Relaxed structures from a DFT study of S on C's site at the intrinsic stacking fault on (111) in SiC (F-43m)

They can include metastable forms, forms that only their symmetry keeps from distorting, and reference structures, such as a clean host or a free molecule. Many lattices were held, and may come from another functional. Learned potentials proposed many of the starting structures, and made any amorphous part.

A periodic cell with the fault and a point defect at one site (131 C, 1 S and 132 Si atoms), relaxed in r2SCAN:
264
Lattice="9.2362 -5.3325 0 0 10.6651 0 0 0 27.6685" pbc="T T T"
C 7.692 -2.667 1.874
C 3.075 -0.001 1.874
C 6.153 0 1.873
C 9.232 0 1.874
C 1.536 2.665 1.874
C 4.615 2.665 1.874
C 7.694 2.666 1.874
C 3.075 5.331 1.873
C 6.155 5.332 1.874
C 9.234 5.332 1.873
C 1.536 7.997 1.874
C 4.615 7.997 1.874
Si 9.231 -3.555 2.497
Si 4.615 -0.89 2.499
Si 7.691 -0.89 2.498
Si 3.077 1.778 2.499
Si 6.153 1.777 2.498
Si 9.234 1.777 2.501
Si 1.536 4.444 2.499
Si 4.615 4.442 2.497
Si 7.696 4.444 2.499
Si 3.074 7.107 2.498
Si 6.155 7.11 2.501
Si 1.535 9.774 2.497
C 9.232 -3.554 4.384
C 4.615 -0.891 4.383
C 7.691 -0.887 4.384
C 3.076 1.777 4.385
C 6.156 1.778 4.384
C 9.233 1.777 4.387
C 1.535 4.444 4.384
C 4.617 4.443 4.384
C 7.697 4.445 4.383
C 3.076 7.106 4.384
C 6.155 7.109 4.387
C 1.537 9.774 4.383
Si 6.152 -1.778 5.007
Si 9.231 -1.774 5
Si 1.535 0.887 5.002
Si 4.617 0.885 5
Si 7.695 0.89 5.01
Si 3.074 3.558 5
Si 6.161 3.558 5.001
Si 9.233 3.555 5.007
Si 1.536 6.219 5.008
Si 4.617 6.221 5.01
Si 7.694 6.22 5.008
Si 3.078 8.883 5
C 7.696 -4.443 6.9
C 6.154 -1.777 6.9
C 9.224 -1.772 6.889
C 1.534 0.887 6.892
C 4.62 0.887 6.892
C 7.695 0.89 6.9
C 3.077 3.559 6.892
C 6.167 3.561 6.889
C 1.538 6.22 6.9
C 4.617 6.22 6.9
C 0 8.888 6.9
C 3.077 8.876 6.889
Si 7.692 -2.666 7.519
Si 3.075 -0.016 7.478
Si 6.162 0 7.516
Si 9.232 0.004 7.516
Si 1.523 2.673 7.478
Si 4.632 2.676 7.483
Si 7.699 2.665 7.515
Si 3.08 5.338 7.516
Si 6.156 5.337 7.516
Si 9.234 5.332 7.515
Si 1.537 7.996 7.519
Si 4.618 7.994 7.516
C 4.619 -2.666 9.413
C 7.696 -2.665 9.414
C 3.079 -0.026 9.387
C 6.161 0 9.416
C 1.516 2.681 9.387
C 4.642 2.681 9.388
C 7.699 2.667 9.413
C 0 5.335 9.413
C 3.079 5.337 9.416
C 6.159 5.335 9.414
C 9.233 5.332 9.416
C 1.539 7.999 9.414
Si 3.08 1.779 9.707
Si 6.16 -3.553 10.025
Si 9.222 -3.558 10.022
Si 4.63 -0.895 10.026
Si 7.705 -0.893 10.034
Si 6.171 1.775 10.023
Si 7.691 4.441 10.038
Si 1.539 4.459 10.026
Si 4.621 4.458 10.023
Si 0.003 7.112 10.025
Si 3.078 7.12 10.034
Si 1.528 9.767 10.022
C 6.16 -3.553 11.925
C 9.206 -3.55 11.928
C 4.635 -0.916 11.93
C 7.706 -0.89 11.934
S 3.081 1.78 11.912
C 6.194 1.783 11.929
C 7.693 4.443 11.935
C 1.524 4.473 11.93
C 4.64 4.475 11.929
C 0.002 7.113 11.925
C 3.082 7.12 11.934
C 1.527 9.749 11.928
Si 3.082 -1.78 12.57
Si 6.183 -1.797 12.565
Si 9.235 -1.772 12.57
Si 7.731 0.882 12.568
Si 9.215 3.536 12.566
Si 6.166 3.562 12.571
Si 7.669 6.214 12.566
Si 1.535 6.255 12.566
Si 4.628 6.256 12.568
Si 1.299 0.751 12.657
Si 4.863 0.753 12.657
Si 3.082 3.836 12.657
C 7.696 -4.441 14.463
C 3.082 -1.773 14.465
C 6.164 -1.778 14.463
C 1.524 0.881 14.485
C 4.64 0.881 14.486
C 7.705 0.891 14.463
C 0.005 3.557 14.465
C 3.082 3.579 14.486
C 6.159 3.557 14.465
C 1.541 6.229 14.463
C 4.623 6.229 14.463
C 0.001 8.887 14.463
Si 6.161 -3.552 15.105
Si 9.219 -3.544 15.118
Si 4.624 -0.908 15.117
Si 7.699 -0.886 15.102
Si 3.082 1.78 15.093
Si 6.181 1.789 15.118
Si 7.701 4.447 15.101
Si 1.525 4.46 15.117
Si 4.638 4.46 15.118
Si 0.003 7.113 15.105
Si 3.082 7.112 15.102
Si 1.539 9.758 15.118
C 6.159 -3.553 16.991
C 9.234 -3.552 16.995
C 4.62 -0.891 16.995
C 7.698 -0.887 16.989
C 3.08 1.779 16.975
C 6.162 1.781 16.995
C 1.538 4.447 16.995
C 4.622 4.448 16.995
C 7.699 4.446 16.988
C 0.001 7.112 16.991
C 3.08 7.111 16.989
C 1.54 9.774 16.995
Si 7.695 -4.444 17.625
Si 6.16 -1.778 17.625
Si 9.234 -1.774 17.627
Si 1.539 0.889 17.62
Si 4.621 0.889 17.62
Si 7.701 0.889 17.625
Si 3.079 3.558 17.62
Si 6.162 3.559 17.627
Si 9.235 3.555 17.625
Si 1.54 6.225 17.625
Si 4.62 6.226 17.625
Si 3.08 8.886 17.627
C 7.696 -4.444 19.5
C 3.078 -1.778 19.501
C 6.157 -1.777 19.5
C 9.235 -1.777 19.501
C 1.539 0.89 19.496
C 4.616 0.89 19.496
C 7.696 0.889 19.5
C 3.078 3.554 19.496
C 6.157 3.556 19.501
C 9.235 3.555 19.5
C 1.538 6.222 19.5
C 4.617 6.222 19.501
Si 4.617 -2.666 20.134
Si 7.696 -2.666 20.134
Si -0.001 0.001 20.132
Si 3.077 0 20.132
Si 6.157 0.001 20.132
Si 9.235 0.001 20.134
Si 1.538 2.667 20.132
Si 4.617 2.667 20.132
Si 7.696 2.666 20.134
Si 3.078 5.333 20.132
Si 6.156 5.333 20.134
Si 1.538 7.999 20.134
C 9.234 -5.332 22.01
C 7.694 -2.666 22.011
C 3.076 0 22.01
C 6.154 0 22.01
C 9.234 0 22.012
C 1.537 2.666 22.01
C 4.616 2.666 22.01
C 7.695 2.666 22.012
C 3.076 5.332 22.01
C 6.155 5.333 22.012
C 1.537 7.999 22.011
C 4.616 7.999 22.012
Si 6.155 -3.555 22.643
Si 9.233 -3.555 22.642
Si 4.616 -0.889 22.642
Si 7.693 -0.889 22.642
Si 3.077 1.778 22.642
Si 6.154 1.778 22.642
Si 9.234 1.778 22.643
Si 1.537 4.444 22.642
Si 4.615 4.443 22.642
Si 7.695 4.444 22.643
Si 3.076 7.109 22.642
Si 1.537 9.776 22.642
C 9.232 -3.555 24.521
C 4.614 -0.889 24.521
C 7.693 -0.889 24.521
C 3.075 1.777 24.521
C 6.153 1.777 24.521
C 9.232 1.777 24.522
C 1.535 4.443 24.521
C 4.614 4.443 24.521
C 7.693 4.443 24.521
C 3.075 7.109 24.521
C 6.154 7.109 24.522
C 1.536 9.776 24.521
Si 6.153 -1.778 25.151
Si 9.233 -1.778 25.151
Si 1.536 0.888 25.151
Si 4.614 0.888 25.151
Si 7.693 0.888 25.151
Si 3.074 3.554 25.151
Si 6.155 3.555 25.152
Si 9.232 3.554 25.151
Si 1.535 6.22 25.151
Si 4.615 6.221 25.151
Si 7.693 6.22 25.151
Si 3.075 8.887 25.151
C 6.153 -1.778 27.032
C 9.232 -1.778 27.032
C 1.536 0.888 27.031
C 4.614 0.888 27.032
C 7.693 0.888 27.032
C 3.075 3.554 27.032
C 6.154 3.554 27.032
C 9.233 3.554 27.032
C 1.536 6.22 27.032
C 4.615 6.22 27.032
C 7.694 6.221 27.032
C 3.075 8.886 27.032
Si 7.694 -2.667 27.66
Si 3.074 -0.001 27.659
Si 6.154 0 27.66
Si 9.231 -0.001 27.659
Si 1.535 2.665 27.659
Si 4.615 2.666 27.66
Si 7.693 2.665 27.66
Si 3.076 5.332 27.66
Si 6.153 5.332 27.66
Si 9.234 5.332 27.66
Si 1.536 7.998 27.66
Si 4.614 7.997 27.659

A periodic cell with the fault and a point defect at one site (131 C, 1 S and 132 Si atoms), relaxed in r2SCAN:
264
Lattice="9.2362 -5.3325 0 0 10.6651 0 0 0 27.6685" pbc="T T T"
Si 4.618 -2.666 -0.001
Si 7.7 -2.665 0.003
Si 0.002 0.002 0.002
Si 3.079 0 -0.001
Si 6.16 0.002 0.002
Si 1.539 2.667 -0.001
Si 4.619 2.668 0.003
Si 7.696 2.667 0
Si 0 5.333 0
Si 3.08 5.335 0.002
Si 6.157 5.332 0
Si 1.542 8.002 0.003
C 4.619 -2.665 1.884
C 7.698 -2.665 1.885
C 0.001 0.001 1.884
C 3.08 0.001 1.884
C 6.159 0.001 1.884
C 1.54 2.667 1.884
C 4.619 2.667 1.885
C 7.698 2.667 1.884
C 0.001 5.334 1.884
C 3.08 5.334 1.884
C 6.158 5.334 1.884
C 1.54 8.001 1.885
Si 6.159 -3.553 2.51
Si 1.539 -0.887 2.508
Si 4.62 -0.887 2.509
Si 7.697 -0.888 2.508
Si 0.001 1.778 2.508
Si 3.08 1.779 2.51
Si 6.158 1.778 2.508
Si 1.541 4.446 2.509
Si 4.618 4.445 2.508
Si 7.699 4.446 2.509
Si 0.002 7.112 2.51
Si 3.079 7.111 2.508
C 6.158 -3.554 4.394
C 1.54 -0.887 4.395
C 4.619 -0.888 4.394
C 7.698 -0.888 4.394
C 0.001 1.779 4.395
C 3.08 1.779 4.395
C 6.158 1.779 4.395
C 1.54 4.445 4.394
C 4.619 4.445 4.395
C 7.698 4.445 4.394
C 0.001 7.111 4.394
C 3.08 7.111 4.394
Si 7.697 -4.443 5.015
Si 3.08 -1.776 5.018
Si 6.158 -1.777 5.015
Si 1.541 0.891 5.018
Si 4.618 0.89 5.015
Si 7.699 0.89 5.017
Si 0.002 3.557 5.018
Si 3.079 3.556 5.015
Si 6.159 3.557 5.017
Si 1.539 6.222 5.015
Si 4.62 6.223 5.017
Si 0 8.888 5.015
C 7.697 -4.443 6.905
C 3.079 -1.776 6.905
C 6.158 -1.777 6.905
C 1.54 0.89 6.906
C 4.619 0.89 6.905
C 7.697 0.89 6.905
C 0.001 3.556 6.905
C 3.079 3.556 6.905
C 6.158 3.556 6.905
C 1.54 6.223 6.905
C 4.618 6.222 6.905
C 0 8.889 6.905
Si 4.618 -2.666 7.523
Si 7.698 -2.665 7.525
Si 0.001 0.002 7.526
Si 3.079 0.001 7.524
Si 6.159 0.001 7.525
Si 1.539 2.667 7.524
Si 4.619 2.668 7.525
Si 7.697 2.667 7.523
Si 0 5.333 7.523
Si 3.08 5.334 7.525
Si 6.157 5.333 7.523
Si 1.54 8.001 7.525
C 4.618 -2.666 9.415
C 7.697 -2.665 9.416
C 0 0.001 9.417
C 3.079 0.001 9.417
C 6.157 0.001 9.415
C 1.539 2.667 9.417
C 4.618 2.667 9.416
C 7.697 2.667 9.415
C 0 5.333 9.415
C 3.079 5.333 9.415
C 6.157 5.334 9.415
C 1.539 8 9.416
Si 6.157 -3.554 10.034
Si 1.539 -0.888 10.033
Si 4.619 -0.888 10.033
Si 7.696 -0.888 10.032
Si -0.001 1.778 10.033
Si 3.079 1.779 10.034
Si 6.157 1.778 10.032
Si 1.54 4.446 10.033
Si 4.618 4.445 10.032
Si 7.696 4.444 10.033
Si 0 7.111 10.034
Si 3.078 7.11 10.032
C 6.156 -3.554 11.925
C 9.235 -3.554 11.928
C 1.539 -0.889 11.928
C 4.619 -0.889 11.924
C 7.695 -0.888 11.925
C 3.079 1.779 11.928
C 6.158 1.778 11.925
C 9.235 1.777 11.925
C 1.538 4.446 11.924
C 4.618 4.445 11.925
C 7.694 4.443 11.924
C 3.078 7.11 11.925
Si 3.081 -1.78 12.546
Si 6.157 -1.778 12.549
Si 9.235 -1.773 12.545
Si 1.539 0.889 12.544
Si 4.621 0.887 12.544
Si 3.078 3.56 12.544
Si 9.231 3.553 12.544
Si 1.538 6.223 12.549
Si 4.617 6.222 12.55
Si 7.691 6.22 12.544
Si 7.696 0.889 12.55
Si 6.156 3.555 12.551
C 6.156 -1.778 14.449
C 9.232 -1.77 14.442
C 4.623 0.886 14.441
C 7.694 0.889 14.448
C 9.227 3.55 14.441
C 3.077 3.563 14.441
C 6.154 3.554 14.449
C 1.537 6.222 14.448
C 4.616 6.221 14.448
C 7.687 6.218 14.441
C 3.082 8.882 14.442
C 1.537 0.889 14.454
Si 9.212 -3.543 15.039
Si 3.097 1.789 15.039
Si 1.536 9.752 15.039
Si 4.618 -0.891 15.073
Si 7.691 -0.886 15.075
Si 6.159 1.778 15.075
Si 9.232 1.773 15.075
Si 1.537 4.447 15.073
Si 4.618 4.447 15.075
Si 7.691 4.442 15.073
Si 3.077 7.106 15.075
Si 6.151 7.11 15.075
C 9.211 -3.544 16.945
C 3.096 1.789 16.945
C 1.535 9.751 16.945
C 4.618 -0.891 16.972
C 7.693 -0.888 16.972
C 6.155 1.775 16.972
C 9.231 1.776 16.971
C 1.536 4.447 16.971
C 4.614 4.444 16.971
C 7.69 4.441 16.971
C 3.076 7.109 16.972
C 6.152 7.108 16.971
Si 1.535 0.888 17.298
Si 6.16 -1.783 17.604
Si 9.232 -1.764 17.596
Si 4.627 0.881 17.596
Si 7.694 0.888 17.601
Si 6.147 3.55 17.605
Si 9.219 3.545 17.595
Si 3.075 3.568 17.596
Si 1.535 6.228 17.604
Si 4.615 6.221 17.601
Si 7.679 6.213 17.595
Si 3.088 8.879 17.596
C 6.159 -1.784 19.489
C 9.213 -1.753 19.486
S 1.532 0.886 19.487
C 4.647 0.891 19.486
C 7.692 0.887 19.486
C 6.146 3.55 19.488
C 9.217 3.521 19.486
C 3.094 3.58 19.486
C 1.534 6.227 19.489
C 4.613 6.22 19.486
C 7.657 6.223 19.486
C 3.088 8.856 19.486
Si 7.688 -2.664 20.136
Si 6.183 -0.013 20.136
Si 9.227 0.029 20.135
Si 7.666 2.645 20.135
Si 4.622 2.669 20.135
Si 6.122 5.318 20.135
Si 3.08 5.363 20.136
Si 1.536 7.991 20.136
Si 4.638 7.978 20.135
Si 3.324 -0.145 20.229
Si 1.536 2.953 20.23
Si 8.979 5.185 20.23
C 7.694 -2.667 22.011
C 3.089 -0.008 22.042
C 6.16 -0.003 22.013
C 9.232 0.005 22.013
C 1.536 2.681 22.042
C 4.616 2.666 22.01
C 7.689 2.662 22.014
C 3.077 5.338 22.013
C 6.149 5.33 22.014
C 9.22 5.324 22.041
C 1.537 7.998 22.01
C 4.62 7.994 22.013
Si 9.223 -3.551 22.656
Si 4.643 -0.903 22.671
Si 7.697 -0.886 22.652
Si 3.088 1.783 22.659
Si 6.156 1.771 22.652
Si 9.23 1.779 22.654
Si 4.611 4.447 22.652
Si 7.671 4.43 22.67
Si 1.539 4.474 22.671
Si 3.081 7.11 22.652
Si 6.155 7.105 22.654
Si 1.535 9.764 22.656
C 6.158 -3.555 24.529
C 9.235 -3.554 24.528
C 1.539 -0.889 24.528
C 4.623 -0.891 24.538
C 7.698 -0.889 24.529
C 3.079 1.778 24.528
C 6.155 1.777 24.529
C 4.616 4.443 24.529
C 7.691 4.441 24.538
C 1.539 4.45 24.539
C 0 7.112 24.529
C 3.078 7.112 24.529
Si 7.693 -4.443 25.162
Si 3.08 -1.778 25.165
Si 6.162 -1.781 25.165
Si 1.541 0.89 25.158
Si 4.618 0.89 25.163
Si 7.698 0.89 25.159
Si -0.001 3.557 25.165
Si 3.079 3.556 25.163
Si 6.152 3.553 25.167
Si 9.235 3.553 25.162
Si 1.538 6.228 25.165
Si 4.619 6.223 25.159
C 7.698 -4.443 27.042
C 3.079 -1.776 27.042
C 6.16 -1.777 27.043
C 1.54 0.89 27.039
C 4.619 0.89 27.042
C 7.697 0.89 27.039
C 0.001 3.556 27.042
C 3.079 3.556 27.042
C 6.157 3.555 27.044
C 1.54 6.224 27.044
C 4.619 6.222 27.04
C 0.001 8.889 27.042

A periodic cell with the fault and a point defect at one site (131 C, 1 S and 132 Si atoms), relaxed in r2SCAN:
264
Lattice="9.2362 -5.3325 0 0 10.6651 0 0 0 27.6685" pbc="T T T"
Si 7.692 -2.661 0.007
Si 6.188 -0.01 0.007
Si 9.228 0.031 0.003
Si 7.668 2.646 0.003
Si 4.626 2.672 0.007
Si 6.124 5.32 0.003
Si 3.084 5.367 0.007
Si 1.54 7.994 0.007
Si 4.64 7.979 0.003
Si 3.322 -0.141 0.098
Si 1.538 2.951 0.098
Si 8.988 5.19 0.1
C 4.623 -2.668 1.887
C 7.697 -2.664 1.885
C 3.094 -0.006 1.916
C 6.163 0 1.887
C 1.541 2.685 1.916
C 4.619 2.668 1.885
C 7.693 2.665 1.888
C 0 5.34 1.887
C 3.081 5.34 1.888
C 6.153 5.332 1.887
C 9.223 5.326 1.915
C 1.54 8 1.885
Si 6.159 -3.557 2.525
Si 9.225 -3.548 2.526
Si 4.647 -0.9 2.543
Si 7.7 -0.884 2.521
Si 3.093 1.787 2.53
Si 6.159 1.774 2.521
Si 9.234 1.782 2.525
Si 4.614 4.449 2.521
Si 7.675 4.433 2.543
Si 1.543 4.477 2.543
Si 3.083 7.113 2.521
Si 1.539 9.765 2.526
C 6.161 -3.553 4.402
C 1.542 -0.886 4.401
C 4.626 -0.889 4.413
C 7.701 -0.887 4.402
C 0.002 1.781 4.401
C 3.082 1.781 4.402
C 6.159 1.78 4.402
C 4.619 4.446 4.402
C 7.694 4.444 4.413
C 1.542 4.453 4.413
C 0.002 7.115 4.402
C 3.082 7.115 4.402
Si 7.697 -4.44 5.033
Si 3.083 -1.776 5.036
Si 6.165 -1.779 5.035
Si 1.543 0.892 5.029
Si 4.622 0.892 5.033
Si 7.701 0.893 5.03
Si 0.002 3.56 5.036
Si 3.082 3.559 5.033
Si 6.155 3.555 5.038
Si 1.541 6.231 5.035
Si 4.622 6.225 5.03
Si 0.002 8.888 5.033
C 7.7 -4.441 6.915
C 3.082 -1.774 6.915
C 6.162 -1.775 6.916
C 1.542 0.892 6.912
C 4.621 0.892 6.915
C 7.7 0.892 6.913
C 0.003 3.558 6.915
C 3.081 3.558 6.915
C 6.159 3.557 6.917
C 1.542 6.226 6.917
C 4.621 6.224 6.913
C 0.003 8.891 6.915
Si 4.621 -2.664 7.54
Si 7.701 -2.663 7.543
Si 0.003 0.003 7.541
Si 3.081 0.003 7.54
Si 6.161 0.003 7.542
Si 1.541 2.669 7.54
Si 4.621 2.669 7.542
Si 7.699 2.669 7.54
Si 0.002 5.335 7.54
Si 3.082 5.336 7.542
Si 6.159 5.335 7.54
Si 1.543 8.003 7.542
C 4.62 -2.664 9.425
C 7.699 -2.664 9.426
C 0.002 0.002 9.425
C 3.08 0.003 9.425
C 6.159 0.002 9.425
C 1.541 2.668 9.425
C 4.619 2.668 9.426
C 7.699 2.668 9.425
C 0.001 5.335 9.425
C 3.08 5.335 9.425
C 6.159 5.335 9.425
C 1.541 8.002 9.426
Si 1.541 -0.886 10.05
Si 4.62 -0.886 10.049
Si 7.698 -0.887 10.049
Si 0.001 1.779 10.049
Si 6.159 1.779 10.049
Si 1.541 4.446 10.049
Si 4.619 4.446 10.049
Si 7.699 4.446 10.049
Si 3.08 7.112 10.049
Si 6.159 -3.553 10.05
Si 3.08 1.78 10.05
Si 0.002 7.112 10.05
C 6.158 -3.553 11.935
C 1.54 -0.887 11.935
C 4.619 -0.887 11.935
C 7.697 -0.887 11.935
C 0 1.779 11.935
C 3.079 1.779 11.935
C 6.158 1.779 11.935
C 1.54 4.446 11.935
C 4.618 4.446 11.935
C 7.697 4.446 11.935
C 0 7.112 11.935
C 3.079 7.112 11.935
Si 7.697 -4.442 12.564
Si 3.079 -1.776 12.564
Si 6.158 -1.776 12.564
Si 1.539 0.891 12.564
Si 4.618 0.891 12.564
Si 7.697 0.89 12.564
Si 0 3.557 12.564
Si 3.079 3.557 12.564
Si 6.158 3.557 12.564
Si 1.539 6.223 12.564
Si 4.618 6.223 12.564
Si 0 8.889 12.564
C 7.695 -4.443 14.454
C 3.077 -1.777 14.454
C 6.156 -1.777 14.454
C 9.234 -1.776 14.454
C 1.538 0.89 14.455
C 4.617 0.89 14.454
C 7.695 0.89 14.455
C 3.077 3.556 14.454
C 6.156 3.556 14.454
C 9.235 3.556 14.454
C 1.538 6.222 14.454
C 4.616 6.222 14.454
Si 6.155 -3.554 15.082
Si 9.234 -3.554 15.082
Si 1.538 -0.888 15.082
Si 4.616 -0.888 15.082
Si 7.695 -0.888 15.082
Si 3.077 1.778 15.082
Si 6.156 1.778 15.082
Si 9.234 1.778 15.082
Si 1.537 4.444 15.082
Si 4.616 4.444 15.082
Si 7.695 4.445 15.082
Si 3.077 7.111 15.082
C 9.233 -3.555 16.973
C 4.614 -0.889 16.972
C 7.693 -0.889 16.974
C 3.075 1.777 16.973
C 6.154 1.778 16.973
C 9.233 1.777 16.973
C 1.536 4.443 16.972
C 4.615 4.444 16.973
C 7.694 4.444 16.972
C 3.075 7.109 16.973
C 6.153 7.11 16.973
C 1.536 9.776 16.973
Si 6.152 -1.777 17.596
Si 9.232 -1.778 17.596
Si 1.536 0.889 17.595
Si 4.615 0.889 17.595
Si 7.693 0.888 17.598
Si 3.075 3.555 17.596
Si 6.155 3.555 17.596
Si 9.232 3.554 17.595
Si 1.535 6.22 17.596
Si 4.615 6.221 17.598
Si 7.692 6.221 17.595
Si 3.075 8.887 17.596
C 6.15 -1.777 19.481
C 9.23 -1.778 19.482
C 1.535 0.888 19.482
C 4.614 0.889 19.482
C 7.692 0.888 19.484
C 3.075 3.554 19.482
C 6.155 3.556 19.481
C 9.231 3.552 19.482
C 1.534 6.217 19.482
C 4.613 6.22 19.484
C 7.691 6.221 19.481
C 3.073 8.885 19.481
Si 7.688 -2.665 20.101
Si 3.075 -0.003 20.101
Si 6.152 -0.001 20.109
Si 9.23 -0.002 20.109
Si 1.534 2.667 20.101
Si 4.618 2.668 20.101
Si 7.692 2.665 20.109
Si 3.074 5.331 20.109
Si 6.152 5.331 20.109
Si 9.229 5.33 20.101
Si 1.535 7.993 20.101
Si 4.612 7.998 20.109
C 7.682 -2.662 21.988
C 3.076 -0.003 21.991
C 6.151 0 21.997
C 9.23 -0.003 21.998
C 1.534 2.668 21.991
C 4.622 2.671 21.988
C 7.692 2.665 21.998
C 3.074 5.33 21.997
C 6.152 5.332 21.998
C 9.228 5.33 21.991
C 1.534 7.986 21.988
C 4.611 7.998 21.998
Si 9.216 -3.549 22.586
Si 4.617 -0.891 22.62
Si 7.689 -0.887 22.622
Si 3.088 1.785 22.588
Si 6.155 1.775 22.622
Si 9.229 1.774 22.623
Si 1.535 4.447 22.62
Si 4.613 4.446 22.621
Si 7.69 4.441 22.62
Si 3.075 7.105 22.622
Si 6.149 7.109 22.623
Si 1.533 9.758 22.586
C 9.211 -3.545 24.488
C 4.618 -0.891 24.513
C 7.693 -0.889 24.513
C 3.094 1.788 24.488
C 6.153 1.776 24.513
C 9.231 1.776 24.512
C 1.536 4.447 24.513
C 4.614 4.444 24.513
C 7.689 4.441 24.513
C 3.075 7.109 24.513
C 6.153 7.109 24.512
C 1.534 9.752 24.488
Si 1.536 0.888 24.846
Si 6.159 -1.783 25.143
Si 9.233 -1.763 25.136
Si 4.626 0.881 25.133
Si 7.695 0.889 25.137
Si 9.219 3.545 25.133
Si 3.075 3.568 25.133
Si 6.148 3.551 25.145
Si 1.534 6.228 25.143
Si 4.616 6.222 25.138
Si 7.678 6.214 25.133
Si 3.089 8.88 25.136
C 6.162 -1.781 27.033
C 9.216 -1.75 27.03
S 1.536 0.888 27.034
C 4.649 0.892 27.031
C 7.695 0.889 27.028
C 9.22 3.525 27.03
C 3.096 3.583 27.03
C 6.149 3.552 27.032
C 1.537 6.229 27.033
C 4.616 6.222 27.028
C 7.661 6.224 27.029
C 3.091 8.859 27.03
